Relaxed structures from a DFT study of interstitial H in amorphous In2O3

They can include metastable forms and reference structures, such as a clean host or a free molecule. Learned potentials proposed many of the starting structures, and made any amorphous part.

A periodic cell (HIn72O108, charge -1), relaxed in r2SCAN:
181
Lattice="13.5936 0 0 0 13.5936 0 0 0 13.5936" pbc="T T T"
In 10.767 8.913 0.186
O 3.469 11.533 0.23
O 3.645 2.823 0.255
O 0.108 12.372 0.254
In 11.652 12.993 0.327
O 8.291 11.821 0.433
In 7.238 10.126 0.538
O 12.739 4.697 0.657
O 1.142 6.749 0.701
In 5.695 7.228 0.72
O 4.015 8.532 0.785
O 9.666 0.33 0.926
O 12.064 1.48 0.932
In 7.943 4.706 1.018
O 11.85 7.207 1.091
O 5.667 0.527 1.251
In 4.677 4.376 1.252
O 13.514 9.679 1.464
In 2.345 9.873 1.543
O 2.557 0.199 1.612
In 0.441 0.911 1.601
In 1.108 4.758 1.587
In 10.923 5.359 1.552
O 6.997 8.493 1.797
O 1.246 2.795 1.926
In 4.381 12.496 1.879
In 10.126 2.077 1.979
O 8.156 2.853 2.138
O 6.225 5.607 2.065
O 9.132 6.252 2.118
O 10.278 9.508 2.117
O 3.056 5.237 2.232
O 5.948 10.953 2.179
In 9.196 12.194 2.231
In 13.567 7.665 2.292
In 3.145 2.036 2.428
O 11.308 12.175 2.392
In 6.597 1.606 2.902
O 4.965 2.916 2.879
O 10.993 3.772 2.874
In 12.113 10.252 2.923
In 8.881 8.14 2.955
O 3.13 11.078 3.016
O 1.852 8.446 3.144
O 0.543 5.883 3.349
O 7.971 13.57 3.313
O 0.026 0.544 3.522
In 5.68 9.142 3.454
O 8.425 10.833 3.687
In 2.772 6.61 3.797
O 4.682 7.362 3.888
O 4.916 13.223 3.856
O 10.559 1.205 3.992
In 6.645 12.011 3.986
In 6.355 6.023 4.114
O 12.711 8.478 4.072
In 11.965 13.145 4.196
O 2.575 2.292 4.411
O 7.277 7.96 4.365
O 13.188 11.213 4.47
In 11.084 3.144 4.828
O 9.906 8.53 4.843
In 3.593 11.879 4.915
In 1.013 9.193 4.958
O 5.405 10.516 5.009
O 8.158 5.523 5.136
In 8.874 0.494 5.216
In 0.841 1.49 5.226
O 7.041 1.694 5.247
H 9.129 2.907 5.19
O 13.164 3.211 5.165
In 0.448 5.027 5.239
O 5.662 4.475 5.314
O 2.565 5.057 5.32
In 3.979 3.312 5.506
In 9.396 10.534 5.53
O 10.361 12.409 5.496
O 2.043 13.209 5.617
In 7.539 3.707 5.947
O 1.966 7.522 5.976
In 11.617 8.103 5.97
O 2.211 10.566 6.041
O 7.33 12.523 5.997
O 12.836 0.124 6.062
In 8.484 7.337 6.134
In 0.493 11.927 6.248
O 12.932 6.308 6.46
O 4.442 1.619 6.615
O 10.739 3.865 6.694
O 13.235 9.291 6.688
O 7.932 9.482 6.714
In 6.098 0.501 6.82
In 6.275 10.861 6.982
O 4.551 12.283 6.959
O 9.4 0.731 7.243
In 3.107 5.999 7.179
O 10.333 6.993 7.221
O 1.427 1.798 7.286
O 10.582 10.004 7.268
In 2.975 0.338 7.384
O 3.867 4.14 7.533
In 11.337 13.299 7.452
In 0.604 7.705 7.699
In 11.575 5.346 7.865
O 7.46 6.841 7.887
In 3.191 10.481 7.973
O 7.803 3.565 8.056
O 13.03 11.867 8.056
In 9.813 2.679 8.174
O 5.088 9.662 8.206
O 11.691 1.617 8.457
O 4.132 7.011 8.623
In 8.932 9.659 8.581
O 1.595 6.172 8.733
In 12.208 10.026 8.665
O 7.58 11.38 8.687
O 2.29 12.275 8.665
O 6.77 0.718 8.797
In 0.138 2.256 8.784
O 13.133 4.244 8.848
O 1.797 9.178 8.813
In 5.951 7.832 8.94
O 12.547 7.962 9.013
In 8.549 13.237 9.095
O 3.811 0.982 9.187
In 3.861 3.018 9.182
In 8.18 5.41 9.237
O 10.17 4.558 9.283
O 10.58 12.577 9.303
In 0.519 12.368 9.903
O 9.232 1.525 9.978
In 2.625 7.66 9.96
O 7.48 8.985 9.998
O 10.446 9.58 10.057
O 13.462 0.714 10.231
In 7.199 2.289 10.202
O 1.992 3.194 10.155
In 0.677 4.991 10.413
O 6.568 6.438 10.447
In 11.316 1.04 10.501
In 3.638 13.045 10.464
In 11.317 7.62 10.617
O 5.294 3.269 10.702
In 6.762 10.875 10.683
O 12.818 10.937 10.736
O 4.763 11.382 10.761
O 9.499 6.636 10.873
O 8.012 4.11 10.987
O 8.458 12.063 11.13
In 10.631 11.387 11.176
O 12.162 5.727 11.281
O 3.872 8.28 11.439
O 1.976 12.09 11.385
In 10.189 4.511 11.477
O 1.4 6.729 11.476
O 11.486 2.823 11.586
In 7.893 7.709 11.706
In 6.083 4.936 11.852
O 7.015 1.043 11.98
O 10.705 13.363 12.056
O 3.619 0.762 12.151
In 2.327 2.583 12.208
O 12.301 8.429 12.335
O 0.896 4.138 12.423
O 6.147 9.742 12.44
In 3.985 10.129 12.365
In 8.543 13.481 12.748
In 13.482 10.345 12.826
In 13.169 6.49 12.929
O 8.852 8.987 13.034
O 0.849 1.349 13.058
In 5.375 1.681 13.127
In 12.863 2.899 13.099
In 2.79 7.295 13.05
O 1.816 9.475 13.082
O 4.421 5.858 13.181
O 7.21 6.33 13.151
O 11.352 10.914 13.163
In 2.061 13.086 13.199
O 6.294 3.641 13.554
O 9.807 4.398 13.592

A periodic cell (HIn72O108, charge -1), relaxed in HSE06:
181
Lattice="13.5936 0 0 0 13.5936 0 0 0 13.5936" pbc="T T T"
O 3.657 2.832 0.239
In 10.769 8.912 0.192
O 3.47 11.552 0.225
O 0.094 12.372 0.245
In 11.648 12.986 0.335
O 8.292 11.818 0.458
In 7.243 10.126 0.551
O 12.75 4.685 0.658
O 1.144 6.742 0.691
In 5.698 7.228 0.724
O 4.009 8.514 0.79
O 9.662 0.335 0.926
O 12.066 1.473 0.928
In 7.947 4.717 0.994
O 11.861 7.19 1.093
O 5.664 0.515 1.248
In 4.684 4.38 1.227
In 10.928 5.346 1.534
O 13.502 9.671 1.487
O 2.55 0.217 1.611
In 0.44 0.938 1.615
In 1.106 4.762 1.595
In 2.354 9.853 1.551
O 7.003 8.491 1.796
O 1.27 2.805 1.921
In 4.372 12.485 1.881
In 10.131 2.066 1.987
O 8.17 2.852 2.089
O 6.229 5.605 2.059
O 9.144 6.228 2.123
O 10.292 9.457 2.132
O 3.063 5.228 2.213
O 5.949 10.945 2.195
In 13.575 7.663 2.287
In 9.174 12.229 2.25
In 3.149 2.039 2.44
O 11.277 12.17 2.387
In 6.618 1.623 2.849
O 4.979 2.898 2.826
O 10.996 3.761 2.857
In 12.103 10.247 2.926
In 8.894 8.102 2.955
O 3.095 11.086 2.999
O 1.865 8.418 3.157
O 0.563 5.884 3.349
O 7.938 13.591 3.326
O 13.589 0.561 3.523
In 5.722 9.14 3.469
O 8.425 10.888 3.715
In 2.809 6.589 3.771
O 4.875 13.185 3.85
O 4.702 7.365 3.882
O 10.54 1.206 3.995
In 6.62 12.023 4.002
In 6.352 6.02 4.11
O 12.741 8.471 4.072
In 11.938 13.146 4.196
O 2.577 2.303 4.418
O 7.299 7.958 4.356
O 13.057 11.249 4.488
In 11.112 3.137 4.809
O 9.918 8.537 4.847
In 3.563 11.857 4.906
In 1.036 9.108 4.989
O 5.405 10.508 5.002
H 9.14 2.968 5.132
O 13.189 3.217 5.142
O 8.131 5.558 5.148
In 8.861 0.493 5.224
In 0.842 1.476 5.223
In 0.482 5.021 5.23
O 7.07 1.719 5.271
O 5.664 4.449 5.286
O 2.591 5.074 5.32
In 3.98 3.299 5.533
In 9.406 10.527 5.533
O 10.321 12.424 5.511
O 2.012 13.187 5.62
In 7.561 3.729 5.925
In 11.639 8.055 5.937
O 1.979 7.502 6.034
O 2.154 10.553 6.013
O 7.25 12.559 6.019
O 12.806 0.124 6.062
In 8.501 7.356 6.139
In 0.449 11.914 6.217
O 12.969 6.274 6.469
O 4.424 1.549 6.56
O 10.785 3.804 6.69
O 13.218 9.248 6.678
O 7.93 9.513 6.719
In 6.133 0.571 6.847
In 6.248 10.864 6.984
O 4.454 12.182 6.964
O 9.384 0.734 7.247
In 3.107 5.978 7.207
O 10.372 6.937 7.152
O 1.405 1.76 7.289
O 10.547 10.012 7.29
In 2.961 0.305 7.381
O 3.838 4.1 7.541
In 11.317 13.302 7.452
In 0.602 7.704 7.731
In 11.594 5.3 7.836
O 7.509 6.88 7.907
In 3.187 10.497 7.942
O 7.835 3.603 8.017
O 13.018 11.849 8.043
In 9.8 2.675 8.169
O 5.08 9.632 8.187
O 11.664 1.607 8.469
In 8.905 9.709 8.598
In 12.175 10.031 8.646
O 1.602 6.172 8.747
O 4.166 6.955 8.652
O 7.549 11.405 8.701
O 2.269 12.272 8.683
O 6.79 0.761 8.812
In 0.101 2.235 8.754
O 1.848 9.153 8.792
O 13.151 4.223 8.869
In 5.967 7.834 8.932
O 12.552 8 9.028
In 8.543 13.246 9.105
O 3.826 0.969 9.163
In 3.876 3.002 9.209
In 8.197 5.41 9.223
O 10.184 4.562 9.265
O 10.562 12.579 9.297
In 0.502 12.37 9.898
O 9.232 1.528 9.978
In 2.658 7.653 9.957
O 7.469 9.007 10.019
O 10.434 9.596 10.059
O 13.439 0.713 10.208
O 2.047 3.209 10.194
In 7.222 2.29 10.257
In 0.71 4.977 10.416
O 6.598 6.445 10.44
In 11.305 1.049 10.512
In 3.615 13.058 10.466
In 11.337 7.641 10.626
O 5.337 3.292 10.674
In 6.751 10.893 10.702
O 12.815 10.948 10.742
O 4.76 11.415 10.772
O 9.528 6.651 10.858
O 8.035 4.124 10.971
O 8.452 12.07 11.137
In 10.647 11.396 11.171
O 12.175 5.746 11.282
O 1.955 12.14 11.388
In 10.21 4.532 11.457
O 1.434 6.714 11.473
O 3.845 8.319 11.455
O 11.471 2.823 11.601
In 7.927 7.702 11.694
In 6.099 4.951 11.84
O 7.031 1.053 12.02
O 3.62 0.776 12.147
O 10.707 13.359 12.06
In 2.321 2.585 12.229
O 0.874 4.12 12.407
O 12.299 8.427 12.353
In 3.991 10.158 12.37
O 6.136 9.808 12.466
In 13.474 10.354 12.844
In 8.546 13.46 12.759
In 13.174 6.484 12.93
In 2.796 7.303 13.047
O 8.853 8.966 13.049
O 0.847 1.356 13.074
In 5.369 1.674 13.14
In 12.858 2.896 13.095
O 7.204 6.349 13.14
O 1.801 9.497 13.113
O 4.433 5.873 13.175
O 11.348 10.908 13.161
In 2.05 13.094 13.211
O 6.296 3.654 13.532
O 9.804 4.455 13.56

A periodic cell (HIn72O108, charge -1), relaxed in r2SCAN:
181
Lattice="13.5936 0 0 0 13.5936 0 0 0 13.5936" pbc="T T T"
In 10.798 8.911 0.184
O 3.476 11.551 0.238
O 3.647 2.853 0.259
O 0.112 12.412 0.279
In 11.646 13.013 0.339
In 7.277 10.145 0.546
O 8.347 11.827 0.458
O 12.748 4.696 0.646
O 1.153 6.745 0.697
In 5.716 7.253 0.722
O 4.03 8.551 0.775
O 9.653 0.376 0.949
O 12.067 1.509 0.917
In 7.963 4.721 1.026
O 11.876 7.212 1.082
O 5.678 0.551 1.278
In 4.684 4.4 1.271
In 10.939 5.378 1.544
O 13.537 9.695 1.458
In 2.357 9.887 1.544
O 2.565 0.217 1.617
In 0.441 0.928 1.591
In 1.105 4.77 1.616
O 7.025 8.513 1.802
O 1.256 2.806 1.92
In 4.393 12.506 1.893
In 10.151 2.116 1.991
O 6.245 5.625 2.066
O 9.151 6.271 2.125
O 10.315 9.508 2.115
O 8.179 2.899 2.191
O 5.97 10.977 2.185
O 3.058 5.249 2.258
In 13.582 7.677 2.286
In 9.194 12.262 2.277
In 3.153 2.051 2.43
O 11.309 12.208 2.39
In 6.616 1.639 2.926
O 4.971 2.937 2.894
O 11.018 3.814 2.888
In 12.135 10.288 2.911
In 8.913 8.165 2.958
O 3.133 11.087 3.024
O 1.871 8.442 3.131
O 7.989 0.027 3.384
O 0.518 5.887 3.363
O 0.023 0.594 3.521
In 5.714 9.158 3.46
O 8.426 10.847 3.687
In 2.798 6.625 3.827
O 4.714 7.373 3.869
O 4.911 13.231 3.871
O 10.588 1.281 3.977
In 6.656 12.044 4.011
In 6.381 6.021 4.116
O 12.742 8.513 4.065
In 11.966 13.191 4.194
O 2.572 2.305 4.408
O 7.313 7.947 4.366
O 13.194 11.252 4.45
In 11.131 3.225 4.85
O 9.928 8.572 4.854
In 1.049 9.211 4.942
In 3.597 11.883 4.926
O 5.417 10.519 5.011
In 0.858 1.479 5.239
O 8.172 5.488 5.178
In 8.929 0.646 5.285
O 7.041 1.764 5.252
O 13.18 3.205 5.313
O 5.625 4.524 5.34
In 0.434 5.051 5.261
O 2.55 5.061 5.335
O 10.359 12.456 5.448
In 3.975 3.306 5.512
In 9.395 10.583 5.537
O 2.041 13.212 5.631
O 9.46 2.781 6.021
In 7.472 3.727 6.039
O 2.03 7.557 5.967
In 11.653 8.163 5.957
O 2.214 10.579 6.045
O 7.29 12.526 6.019
O 12.83 0.123 6.081
H 11.157 4.658 6.096
In 8.504 7.349 6.128
In 0.483 11.922 6.25
O 12.997 6.417 6.468
O 4.455 1.581 6.579
O 13.26 9.355 6.685
O 7.952 9.485 6.715
In 6.131 0.514 6.85
In 6.278 10.853 6.991
O 4.515 12.235 6.992
In 3.124 5.993 7.183
O 10.352 7.087 7.242
O 1.442 1.804 7.295
O 10.585 10.116 7.293
In 2.983 0.338 7.399
O 9.312 0.467 7.375
O 3.863 4.119 7.534
In 11.31 13.242 7.457
In 0.652 7.769 7.693
In 11.571 5.393 7.779
O 7.462 6.82 7.867
In 3.221 10.52 7.978
In 9.646 2.545 8.132
O 13.029 11.883 8.069
O 7.633 3.518 8.167
O 5.104 9.64 8.217
O 11.603 1.673 8.349
O 4.158 6.965 8.65
In 8.948 9.643 8.584
In 0.056 2.272 8.69
O 1.601 6.194 8.722
In 12.218 10.048 8.688
O 7.57 11.335 8.719
O 2.286 12.297 8.69
O 6.739 0.678 8.848
O 13.118 4.279 8.757
O 1.848 9.194 8.82
In 5.968 7.818 8.94
O 10.134 4.483 9.039
O 12.582 7.993 9.008
O 3.827 0.997 9.194
In 3.864 3.032 9.205
In 8.151 5.379 9.222
In 8.52 13.174 9.178
O 10.631 12.616 9.396
In 0.51 12.409 9.908
O 9.194 1.508 10.006
In 2.652 7.659 9.964
O 7.503 8.952 10.011
O 10.458 9.579 10.069
O 13.397 0.753 10.152
In 7.165 2.285 10.217
O 2.002 3.228 10.156
In 0.677 4.997 10.361
O 6.588 6.417 10.448
In 11.274 1.03 10.461
In 3.646 13.058 10.476
In 11.345 7.623 10.602
O 5.288 3.281 10.741
In 6.753 10.839 10.696
O 9.532 6.583 10.799
O 12.84 10.95 10.752
O 4.755 11.378 10.774
O 8.056 4.103 10.993
O 12.166 5.713 11.236
In 10.644 11.389 11.207
O 8.45 12.04 11.165
In 10.188 4.497 11.438
O 3.893 8.279 11.449
O 1.957 12.142 11.394
O 11.483 2.832 11.529
O 1.413 6.727 11.467
In 7.947 7.674 11.694
In 6.093 4.942 11.874
O 7.009 1.045 12.003
O 10.693 13.382 12.083
O 3.626 0.787 12.159
In 2.327 2.621 12.208
O 12.322 8.413 12.325
O 0.863 4.158 12.38
In 4.001 10.126 12.39
O 6.16 9.752 12.468
In 13.505 10.362 12.825
In 8.547 13.493 12.768
In 13.194 6.461 12.904
O 0.852 1.374 13.039
O 8.886 8.973 13.016
In 5.375 1.696 13.147
In 12.853 2.907 13.063
In 2.8 7.298 13.052
O 1.833 9.487 13.078
O 4.44 5.873 13.197
O 7.231 6.339 13.153
O 11.384 10.915 13.174
In 2.074 13.113 13.211
O 6.309 3.652 13.574
O 9.824 4.416 13.581

A periodic cell (HIn72O108, charge -1), relaxed in HSE06:
181
Lattice="13.5936 0 0 0 13.5936 0 0 0 13.5936" pbc="T T T"
In 10.805 8.9 0.183
O 3.468 11.564 0.242
O 3.667 2.865 0.263
O 0.103 12.424 0.281
In 11.646 13.005 0.352
O 8.346 11.827 0.494
In 7.282 10.147 0.569
O 12.762 4.675 0.651
O 1.16 6.722 0.671
In 5.721 7.258 0.729
O 4.022 8.536 0.766
O 12.074 1.505 0.914
O 9.653 0.38 0.96
In 7.973 4.739 1.013
O 11.895 7.192 1.072
O 5.672 0.544 1.285
In 4.698 4.407 1.262
In 10.952 5.372 1.532
O 13.539 9.691 1.472
In 2.359 9.874 1.546
O 2.562 0.235 1.622
In 0.445 0.954 1.6
In 1.108 4.766 1.625
O 7.033 8.511 1.809
O 1.284 2.812 1.942
In 4.383 12.491 1.9
In 10.164 2.118 1.982
O 6.255 5.631 2.068
O 9.172 6.26 2.137
O 10.334 9.456 2.125
O 8.198 2.905 2.153
O 3.067 5.251 2.243
In 0.013 7.667 2.248
O 5.969 10.97 2.207
In 9.176 12.295 2.305
In 3.171 2.049 2.445
O 11.283 12.199 2.384
In 6.642 1.66 2.875
O 4.991 2.925 2.856
O 11.016 3.814 2.881
In 12.129 10.283 2.898
In 8.928 8.14 2.965
O 3.096 11.086 3.013
O 1.883 8.414 3.135
O 7.958 0.048 3.402
O 0.533 5.878 3.359
O 0.011 0.591 3.521
In 5.758 9.158 3.48
O 8.419 10.893 3.719
In 2.836 6.613 3.808
O 4.74 7.378 3.875
O 4.865 13.187 3.867
O 10.591 1.289 3.954
O 12.775 8.483 4.024
In 6.629 12.06 4.036
In 6.39 6.027 4.12
In 11.95 13.191 4.188
O 2.595 2.312 4.423
O 7.343 7.951 4.371
O 13.078 11.265 4.467
In 11.165 3.207 4.83
O 9.95 8.604 4.874
In 3.565 11.848 4.92
In 1.052 9.137 4.957
O 5.414 10.505 5.01
In 0.881 1.449 5.223
In 0.489 5.01 5.235
O 8.166 5.53 5.194
In 8.941 0.68 5.271
O 7.073 1.8 5.267
O 13.209 3.183 5.306
O 5.648 4.499 5.312
O 2.589 5.075 5.332
O 10.307 12.499 5.411
In 3.999 3.288 5.542
In 9.399 10.595 5.552
O 2.018 13.187 5.634
In 11.703 7.998 5.823
O 9.494 2.786 6.004
In 7.51 3.759 6.024
O 2.025 7.54 6.003
O 2.133 10.557 6.021
O 7.192 12.547 6.05
O 12.787 0.104 6.094
H 11.19 4.638 6.069
In 8.517 7.383 6.154
In 0.441 11.918 6.222
O 13.038 6.341 6.456
O 4.46 1.524 6.56
O 13.173 9.269 6.652
O 7.955 9.512 6.746
In 6.205 0.61 6.879
In 6.231 10.859 7
O 4.4 12.126 6.986
In 3.121 5.972 7.208
O 10.408 7.052 7.165
O 1.432 1.761 7.281
In 2.987 0.297 7.399
O 9.258 0.457 7.369
O 10.482 10.417 7.393
In 11.239 13.159 7.437
O 3.859 4.091 7.537
In 0.629 7.754 7.705
In 11.593 5.343 7.763
O 7.496 6.848 7.89
In 3.188 10.511 7.954
In 9.621 2.539 8.117
O 7.662 3.554 8.132
O 13.02 11.841 8.055
O 5.079 9.61 8.201
O 11.539 1.634 8.311
In 13.542 2.207 8.556
In 8.896 9.76 8.629
In 12.165 10.027 8.631
O 1.595 6.188 8.716
O 4.174 6.93 8.667
O 2.262 12.286 8.708
O 13.139 4.225 8.768
O 1.86 9.157 8.793
O 7.487 11.388 8.753
O 6.75 0.743 8.876
In 5.975 7.821 8.938
O 10.149 4.482 9.013
O 12.571 8.013 9.016
O 3.815 0.985 9.185
In 3.932 3.017 9.22
In 8.173 5.385 9.218
In 8.5 13.194 9.199
O 10.613 12.664 9.424
In 0.483 12.412 9.894
O 9.195 1.52 10
In 2.664 7.647 9.955
O 7.477 8.988 10.038
O 13.366 0.761 10.09
O 10.446 9.589 10.066
In 7.209 2.297 10.284
O 2.183 3.334 10.257
In 0.735 4.951 10.343
O 6.612 6.427 10.446
In 11.258 1.027 10.457
In 3.614 13.071 10.488
In 11.356 7.637 10.612
O 5.365 3.304 10.72
In 6.726 10.866 10.737
O 9.547 6.601 10.783
O 12.835 10.964 10.763
O 4.738 11.409 10.81
O 8.097 4.128 10.986
O 12.157 5.719 11.231
In 10.675 11.397 11.201
O 8.445 12.042 11.173
In 10.211 4.516 11.433
O 1.918 12.208 11.399
O 11.451 2.815 11.545
O 1.442 6.698 11.454
O 3.857 8.312 11.451
In 7.973 7.677 11.683
In 6.11 4.963 11.873
O 7.042 1.058 12.055
O 10.697 13.375 12.098
O 3.64 0.799 12.17
In 2.342 2.643 12.242
O 12.325 8.398 12.335
O 0.817 4.139 12.351
In 3.999 10.14 12.408
O 6.145 9.808 12.507
In 13.501 10.374 12.829
In 8.561 13.469 12.786
In 13.207 6.426 12.882
In 12.842 2.896 13.049
In 2.808 7.296 13.037
O 8.888 8.954 13.034
O 0.865 1.395 13.056
O 7.228 6.363 13.148
O 1.82 9.508 13.099
In 5.379 1.689 13.165
O 4.457 5.886 13.196
O 11.386 10.901 13.174
In 2.069 13.129 13.225
O 6.316 3.668 13.563
O 9.825 4.463 13.567

A periodic cell (HIn72O108, charge -1), relaxed in r2SCAN:
181
Lattice="13.5936 0 0 0 13.5936 0 0 0 13.5936" pbc="T T T"
O 6.327 3.657 0.029
O 9.832 4.29 0.083
In 10.836 8.906 0.173
O 3.477 11.517 0.234
O 3.698 2.825 0.322
In 11.654 13.007 0.34
O 0.133 12.456 0.383
O 8.359 11.844 0.479
O 1.176 6.659 0.649
In 7.343 10.127 0.557
O 12.78 4.63 0.669
In 5.72 7.251 0.722
O 4.048 8.549 0.713
O 12.092 1.508 0.927
O 9.673 0.4 0.959
O 11.887 7.164 1.006
In 7.963 4.73 1.07
O 5.67 0.577 1.288
In 4.686 4.398 1.32
O 13.511 9.674 1.409
In 10.985 5.361 1.537
In 2.355 9.853 1.526
O 2.584 0.166 1.629
In 0.456 0.861 1.593
In 1.121 4.716 1.663
In 10.165 2.235 1.837
O 7.036 8.497 1.819
O 1.285 2.742 1.895
In 4.421 12.474 1.872
O 6.246 5.636 2.083
O 10.289 9.457 2.1
In 0.018 7.618 2.184
O 6.01 10.979 2.163
O 8.188 2.928 2.252
O 3.059 5.233 2.314
O 9.186 6.206 2.256
In 9.196 12.312 2.298
In 3.194 1.995 2.421
O 11.315 12.186 2.399
In 6.625 1.651 2.91
In 12.104 10.244 2.867
O 4.974 2.939 2.987
O 10.952 3.842 2.961
In 8.89 8.156 2.991
O 3.212 10.986 3.007
O 1.824 8.415 3.079
O 8.011 0.078 3.429
O 0.519 5.805 3.414
In 5.653 9.181 3.417
O 0.028 0.587 3.546
O 8.42 10.867 3.675
O 4.652 7.393 3.814
O 4.897 13.193 3.846
O 10.687 1.285 3.851
In 2.726 6.609 3.904
O 12.689 8.408 3.898
In 6.66 12.059 4.035
In 6.309 6.071 4.117
H 11.206 2.046 4.164
In 12.042 13.095 4.207
O 2.561 2.317 4.374
O 7.267 7.944 4.405
O 13.197 11.131 4.474
In 10.245 4.763 4.734
O 9.899 8.61 4.885
In 0.91 9.184 4.879
In 3.59 11.807 4.904
O 5.424 10.495 4.997
O 8.218 5.5 5.138
In 9.03 0.855 5.21
In 0.425 4.768 5.241
In 0.919 1.419 5.252
O 7.113 1.852 5.274
O 10.306 12.561 5.318
O 5.611 4.598 5.376
O 2.572 4.979 5.393
In 4.031 3.223 5.478
In 11.617 7.529 5.528
In 9.381 10.627 5.517
O 2.062 13.155 5.593
O 13.224 3.02 5.839
O 1.934 7.516 5.837
O 9.527 3.092 5.922
O 2.116 10.488 6.012
In 7.401 3.799 6.129
O 7.224 12.482 6.051
O 12.823 0.006 6.15
In 8.446 7.447 6.185
In 0.521 11.904 6.293
O 4.537 1.439 6.459
O 12.977 6.1 6.503
O 12.965 8.989 6.55
O 7.947 9.516 6.772
In 6.314 0.595 6.876
In 6.205 10.848 7.009
O 4.383 12.061 6.976
In 3.184 5.81 7.221
O 10.32 6.967 7.154
O 9.204 0.551 7.286
O 1.601 1.722 7.3
In 3.074 0.238 7.382
O 10.413 10.681 7.372
In 11.178 13.041 7.394
O 4.042 3.977 7.541
In 0.625 7.601 7.554
O 7.368 6.75 7.826
In 3.141 10.435 7.935
In 9.674 2.622 8.037
In 13.43 2.256 8.122
O 13.017 11.634 8.058
O 11.483 1.592 8.207
O 7.66 3.567 8.206
In 11.711 5.638 8.198
O 5.051 9.602 8.236
In 12.096 9.785 8.351
O 4.133 6.937 8.612
In 8.886 9.854 8.632
O 1.612 6.091 8.654
O 1.729 9.077 8.701
O 2.243 12.231 8.668
O 7.455 11.444 8.755
O 6.765 0.759 8.894
O 13.111 4.175 8.899
In 5.938 7.81 8.944
O 10.166 4.514 9.044
O 12.469 7.652 8.954
O 3.942 0.89 9.165
In 4.065 2.918 9.238
In 8.526 13.241 9.201
In 8.197 5.445 9.256
O 10.615 12.7 9.404
O 13.398 0.783 9.867
In 2.602 7.625 9.902
O 10.548 9.588 9.94
In 0.453 12.404 9.851
O 9.255 1.569 9.959
O 7.487 8.993 9.989
In 7.286 2.32 10.281
In 0.875 4.834 10.314
In 11.345 1.061 10.377
O 2.432 3.414 10.355
O 6.561 6.434 10.468
In 3.612 13.018 10.489
In 11.289 7.667 10.686
In 6.748 10.867 10.745
O 5.418 3.213 10.832
O 9.456 6.652 10.752
O 12.874 11.014 10.875
O 4.762 11.374 10.874
O 8.108 4.163 11.04
In 10.763 11.41 11.159
O 8.509 12.001 11.154
O 11.991 5.713 11.299
O 1.409 6.66 11.412
O 3.856 8.257 11.382
O 1.908 12.175 11.38
In 10.194 4.469 11.487
O 11.446 2.783 11.575
In 7.888 7.724 11.699
In 6.115 4.944 11.909
O 7.109 1.045 12.034
O 10.755 13.401 12.06
O 3.675 0.766 12.175
In 2.393 2.622 12.28
O 0.824 4.126 12.338
O 12.374 8.41 12.318
In 4.035 10.057 12.424
O 6.215 9.657 12.481
In 8.635 13.463 12.749
In 13.228 6.348 12.837
In 13.524 10.365 12.824
O 0.889 1.355 13.01
In 12.877 2.854 13.042
In 2.802 7.265 13
O 8.924 8.964 13.005
In 5.432 1.694 13.12
O 1.842 9.446 13.071
O 4.45 5.855 13.211
O 7.26 6.342 13.18
O 11.377 10.919 13.193
In 2.098 13.098 13.207
